Relaxed surfaces of NbZn (Fd-3m)

Miller indices refer to the conventional cell with roughly a = 11.7 Å. A slab's termination, or an adsorbate's site, needn't be the most stable one. Unless it was free, the lattice is the bulk crystal's, which may come from another functional.

A (111) slab (48 Nb and 48 Zn atoms), relaxed in r2SCAN with the first 34 atoms held:
96
Lattice="8.1199 0 0 0 14.0641 0 0 0 28.0397" pbc="T T F"
Zn 2.03 4.311 12.643
Zn 0.688 6.635 12.643
Zn 3.372 6.635 12.643
Zn 6.09 11.343 12.643
Zn 4.748 13.667 12.643
Zn 7.432 13.667 12.643
Nb 0.529 2.039 12.759
Nb 3.531 2.039 12.759
Nb 6.09 6.47 12.759
Nb 4.589 9.071 12.759
Nb 7.591 9.071 12.759
Nb 2.03 13.503 12.759
Zn 6.09 3.516 13.205
Zn 2.03 10.548 13.205
Zn 6.09 1.172 14.02
Zn 0 4.688 14.02
Zn 4.06 4.688 14.02
Zn 2.03 8.204 14.02
Zn 0 11.72 14.02
Zn 4.06 11.72 14.02
Zn 2.03 5.86 14.835
Zn 6.09 12.892 14.835
Nb 0.529 0.305 15.28
Nb 3.531 0.305 15.28
Nb 2.03 2.906 15.28
Nb 4.589 7.337 15.28
Nb 7.591 7.337 15.28
Nb 6.09 9.938 15.28
Zn 4.748 2.741 15.396
Zn 7.432 2.741 15.396
Zn 6.09 5.066 15.396
Zn 0.688 9.773 15.396
Zn 3.372 9.773 15.396
Zn 2.03 12.098 15.396
Zn 8.004 6.858 7.533
Zn 6.07 10.126 7.62
Zn 2.136 3.004 7.671
Zn 2.105 0.573 8.099
Zn 5.812 7.738 8.092
Zn 4.763 12.05 8.531
Zn 6.239 0.104 8.625
Zn 0.776 4.816 8.635
Zn 3.429 4.947 8.603
Zn 2.1 7.17 8.577
Zn 7.453 11.945 8.598
Nb 4.635 2.324 8.75
Nb 3.55 9.456 8.762
Nb 0.326 9.284 8.934
Nb 7.82 2.258 9.042
Nb 6.152 4.571 9.02
Nb 2.033 11.556 8.978
Nb 3.698 0.045 10.15
Nb 4.438 7.092 10.223
Nb 7.466 7.017 10.302
Nb 0.678 14 10.301
Nb 2.193 2.451 10.525
Nb 5.908 9.491 10.533
Zn 1.992 5.763 10.66
Zn 6.128 12.756 10.666
Nb 6.042 1.827 10.993
Nb 2.072 8.866 10.975
Nb 3.577 11.473 11.132
Nb 7.718 4.286 11.177
Nb 4.546 4.423 11.156
Nb 0.417 11.31 11.154
Nb 6.032 0.619 16.891
Nb 3.588 4.92 16.896
Nb 1.959 7.671 16.86
Nb 7.569 11.903 16.875
Nb 0.624 5.013 17.072
Nb 4.549 12.119 17.057
Zn 5.996 3.422 17.389
Zn 1.954 10.489 17.376
Nb 3.142 1.74 17.489
Nb 7.268 8.738 17.519
Nb 0.274 1.822 17.759
Nb 6.039 6.203 17.84
Nb 4.39 8.909 17.755
Nb 1.676 13.309 17.832
Nb 3.024 6.466 18.991
Nb 6.914 13.344 19.043
Nb 1.95 3.872 19.096
Nb 5.761 10.866 19.136
Nb 4.255 13.706 19.212
Nb 0.233 6.562 19.254
Zn 7.355 4.021 19.41
Zn 1.739 8.919 19.371
Zn 0.474 11.189 19.43
Zn 6.046 1.876 19.47
Zn 4.771 4.346 19.537
Zn 3.037 11.314 19.48
Zn 1.635 0.943 19.91
Zn 5.708 7.656 19.959
Zn 3.779 2.2 20.347
Zn 7.595 9.103 20.411
Zn 3.918 9.224 20.513

A (111) slab (24 Nb and 24 Zn atoms), relaxed in r2SCAN with the first 20 atoms held:
48
Lattice="8.1199 0 0 -4.06 7.032 0 0 0 27.225" pbc="T T F"
Nb 2.03 1.782 11.102
Nb 0.529 4.383 11.102
Nb 3.531 4.383 11.102
Zn -2.03 4.311 12.643
Zn -3.372 6.635 12.643
Zn -0.688 6.635 12.643
Nb -0.529 2.039 12.759
Nb 4.589 2.039 12.759
Nb 2.03 6.47 12.759
Zn 2.03 3.516 13.205
Zn 2.03 1.172 14.02
Zn 0 4.688 14.02
Zn 4.06 4.688 14.02
Zn -2.03 5.86 14.835
Nb 4.589 0.305 15.28
Nb 7.591 0.305 15.28
Nb 6.09 2.906 15.28
Zn 0.688 2.741 15.396
Zn 3.372 2.741 15.396
Zn 2.03 5.066 15.396
Zn 4.148 0.051 7.482
Zn 8.032 0.051 7.482
Zn 6.09 3.414 7.482
Zn 6.09 1.172 8.111
Zn 2.03 0.374 8.669
Zn -0.691 5.087 8.669
Zn 4.751 5.087 8.669
Nb 0.421 2.587 8.957
Nb 3.639 2.587 8.957
Nb 2.03 5.374 8.957
Nb 4.555 0.286 10.317
Nb 7.625 0.286 10.317
Nb 6.09 2.945 10.317
Zn -2.03 5.86 10.695
Nb 2.03 0.645 16.848
Nb -0.457 4.952 16.848
Nb 4.517 4.952 16.848
Zn 2.03 3.516 17.306
Nb -0.455 2.081 17.834
Nb 4.515 2.081 17.834
Nb 2.03 6.386 17.834
Nb -2.03 4.089 18.797
Nb -3.564 6.746 18.797
Nb -0.496 6.746 18.797
Zn 2.03 2.033 19.357
Zn 0.745 4.258 19.357
Zn 3.315 4.258 19.357
Zn 6.09 1.172 19.818

A (100) slab (24 Nb and 24 Zn atoms), relaxed in r2SCAN with the first 17 atoms held:
48
Lattice="8.1199 0 0 0 8.1199 0 0 0 25.5156" pbc="T T F"
Nb 6.09 0 11.008
Zn 0.688 0 11.21
Zn 3.372 0 11.21
Zn 2.03 2.03 11.696
Zn 2.03 6.09 11.696
Zn 0.688 4.06 12.183
Zn 3.372 4.06 12.183
Nb 6.09 4.06 12.384
Nb 4.589 1.501 13.132
Nb 7.591 1.501 13.132
Nb 4.589 6.619 13.132
Nb 7.591 6.619 13.132
Nb 2.03 0 13.879
Zn 2.03 2.718 14.081
Zn 2.03 5.402 14.081
Zn 0 4.06 14.567
Zn 4.06 4.06 14.567
Nb 0.334 2.813 7.739
Nb 3.726 2.813 7.739
Nb 0.334 5.307 7.739
Nb 3.726 5.307 7.739
Zn 6.09 1.337 8.126
Zn 6.09 6.782 8.126
Zn 4.106 0 8.689
Zn 8.074 0 8.689
Nb 6.09 4.06 8.67
Zn 2.03 1.304 9.255
Zn 2.03 6.816 9.255
Nb 2.03 4.06 9.597
Nb 4.521 2.421 10.312
Nb 7.659 2.421 10.312
Nb 4.521 5.699 10.312
Nb 7.659 5.699 10.312
Nb 6.09 0 14.914
Zn 6.09 2.744 15.059
Zn 6.09 5.376 15.059
Nb 0.437 1.667 15.997
Nb 3.623 1.667 15.997
Nb 0.437 6.453 15.997
Nb 3.623 6.453 15.997
Nb 2.03 4.06 16.537
Zn 4.72 4.06 17.102
Zn 7.46 4.06 17.102
Nb 2.03 0 17.198
Zn 6.09 2.054 17.524
Zn 6.09 6.066 17.524
Zn 4.792 0 17.862
Zn 7.388 0 17.862

A (311) slab (36 Nb and 36 Zn atoms), relaxed in r2SCAN with the first 24 atoms held:
72
Lattice="8.1199 0 0 -4.06 13.4653 0 0 0 24.3621" pbc="T T F"
Zn 2.03 1.006 10.852
Nb 6.09 3.966 10.949
Nb 0.529 5.642 10.913
Nb 3.531 5.642 10.913
Zn -0.688 8.361 11.146
Zn 4.748 8.361 11.146
Nb 2.03 8.276 11.328
Zn -2.03 10.405 11.571
Nb 2.03 12.534 11.815
Zn -3.372 12.449 11.997
Zn -0.688 12.449 11.997
Nb 4.589 1.702 12.229
Nb 7.591 1.702 12.229
Nb 2.03 3.379 12.193
Zn 6.09 6.338 12.29
Nb 0.529 10.271 13.095
Nb 3.531 10.271 13.095
Zn 2.03 5.923 13.17
Zn 2.03 0.612 13.302
Zn 0 7.345 13.302
Zn 4.06 7.345 13.302
Zn -2.03 8.766 13.435
Nb -0.529 4.418 13.51
Nb 4.589 4.418 13.51
Zn -2.03 7.119 7.44
Zn 4.754 0.93 7.561
Zn 7.426 0.93 7.561
Nb -3.444 11.818 7.643
Nb -0.616 11.818 7.643
Nb 2.03 0.636 8.045
Zn 6.09 2.997 8.087
Nb 2.03 9.597 8.118
Zn -0.689 5.063 8.328
Zn 4.749 5.063 8.328
Zn 2.03 12.36 8.531
Nb 2.03 4.796 8.81
Nb -2.03 9.477 8.839
Nb 0.535 7.598 8.873
Nb 3.525 7.598 8.873
Nb 0.447 2.787 9.567
Nb 3.613 2.787 9.567
Zn -2.03 12.04 9.845
Zn 0.055 13.411 9.84
Zn 4.005 13.411 9.84
Zn 6.09 6.635 9.884
Zn 6.09 1.381 9.985
Nb 0.439 10.576 10.047
Nb 3.621 10.576 10.047
Zn 2.03 8.296 14.302
Nb -2.03 11.287 14.322
Nb 0.463 13.171 14.393
Nb 3.597 13.171 14.393
Zn 0.727 2.262 14.601
Zn 3.333 2.262 14.601
Nb 6.09 2.065 15.034
Zn 2.03 4.356 15.117
Nb 6.09 6.494 15.151
Nb 2.03 10.869 15.234
Nb -0.566 8.954 15.649
Nb 4.626 8.954 15.649
Zn 0.684 6.433 15.715
Zn 3.376 6.433 15.715
Zn 2.03 0.218 15.874
Nb -0.64 4.057 16.235
Nb 4.7 4.057 16.235
Nb -0.402 11.545 16.379
Nb 4.462 11.545 16.379
Zn 2.03 13.169 16.714
Zn -0.068 1.3 16.849
Zn 4.128 1.3 16.849
Zn 2.03 8.592 16.792
Zn 2.03 2.691 17.052

A (211) slab (60 Nb and 60 Zn atoms), relaxed in r2SCAN with the first 39 atoms held:
120
Lattice="8.1199 0 0 0 19.8896 0 0 0 25.8896" pbc="T T F"
Zn 6.09 0 11.468
Zn 2.03 5.815 11.468
Zn 2.03 9.945 11.468
Zn 2.03 14.075 11.468
Nb 6.09 11.999 12.078
Nb 6.09 16.972 12.078
Zn 0.688 11.883 12.242
Zn 3.372 11.883 12.242
Nb 0.529 3.712 12.334
Nb 3.531 3.712 12.334
Zn 6.09 5.253 12.262
Nb 0.529 18.629 12.334
Nb 3.531 18.629 12.334
Zn 0 6.63 12.64
Zn 4.06 6.63 12.64
Nb 4.589 9.548 12.945
Nb 7.591 9.548 12.945
Nb 4.589 14.52 12.945
Nb 7.591 14.52 12.945
Zn 4.748 1.377 13.037
Zn 7.432 1.377 13.037
Zn 2.03 8.006 13.017
Nb 2.03 1.26 13.201
Nb 2.03 16.178 13.201
Zn 6.09 3.315 13.812
Zn 6.09 7.445 13.812
Zn 2.03 13.26 13.812
Zn 6.09 19.075 13.812
Nb 2.03 5.369 14.422
Nb 2.03 10.342 14.422
Zn 4.748 5.253 14.586
Zn 7.432 5.253 14.586
Zn 2.03 18.513 14.606
Nb 4.589 11.999 14.678
Nb 7.591 11.999 14.678
Nb 4.589 16.972 14.678
Nb 7.591 16.972 14.678
Zn 0 0 14.984
Zn 4.06 0 14.984
Zn 6.09 18.419 7.434
Zn 0.736 5.074 7.548
Zn 3.324 5.074 7.548
Nb 0.623 11.859 7.815
Nb 3.437 11.859 7.815
Nb 6.09 9.78 7.936
Zn 0.177 19.683 7.948
Zn 3.883 19.683 7.948
Nb 0.673 16.857 7.998
Nb 3.387 16.857 7.998
Nb 6.09 5.402 8.089
Zn 4.747 14.438 8.062
Zn 7.433 14.438 8.062
Zn 2.03 1.413 8.174
Nb 4.512 7.748 8.249
Nb 7.668 7.748 8.249
Nb 2.03 14.294 8.541
Nb 4.516 2.776 8.56
Nb 7.664 2.776 8.56
Nb 2.03 9.544 8.553
Zn 6.09 12.384 8.861
Zn 6.09 0.657 9.007
Zn 2.03 6.686 8.95
Zn 6.09 16.423 8.973
Zn 4.798 18.42 9.925
Zn 7.382 18.42 9.925
Nb 2.03 3.47 10.02
Nb 4.497 10.356 10.034
Nb 7.683 10.356 10.034
Zn 2.03 11.87 10.035
Nb 2.03 18.428 9.997
Nb 4.435 5.359 10.085
Nb 7.745 5.359 10.085
Zn 4.101 13.208 10.255
Zn 8.079 13.208 10.255
Nb 0.469 1.119 10.521
Nb 3.591 1.119 10.521
Nb 0.447 16.041 10.532
Nb 3.613 16.041 10.532
Nb 6.09 7.807 10.589
Zn 6.09 14.593 10.648
Nb 6.09 2.95 10.743
Zn 0.698 7.986 10.686
Zn 3.362 7.986 10.686
Nb 0.459 2.863 15.191
Nb 3.601 2.863 15.191
Nb 0.436 7.815 15.242
Nb 3.624 7.815 15.242
Zn 6.09 1.382 15.315
Nb 6.09 9.69 15.285
Nb 6.09 14.547 15.265
Zn 0.723 14.636 15.375
Zn 3.337 14.636 15.375
Zn 2.03 0.787 16.081
Zn 6.09 6.673 16.163
Zn 2.03 12.413 16.231
Zn 2.03 16.687 16.284
Nb 0.414 10.237 16.649
Nb 3.646 10.237 16.649
Nb 6.09 18.766 16.658
Nb 6.09 3.718 16.754
Nb 0.397 5.259 17.027
Nb 3.662 5.259 17.027
Zn 6.09 11.91 17.057
Zn 0.639 18.665 17.203
Zn 3.421 18.665 17.203
Nb 2.03 7.377 17.254
Nb 4.745 16.169 17.271
Nb 7.435 16.169 17.271
Zn 4.065 13.218 17.374
Zn 8.115 13.218 17.374
Nb 4.516 1.485 17.468
Nb 7.664 1.485 17.468
Nb 2.03 3.135 17.46
Zn 2.03 14.671 17.757
Zn 4.659 7.81 17.98
Zn 7.521 7.81 17.98
Zn 6.09 9.793 18.184
Zn 6.09 14.124 18.482
Zn 2.03 0.587 18.596
Zn 6.09 5.7 18.589
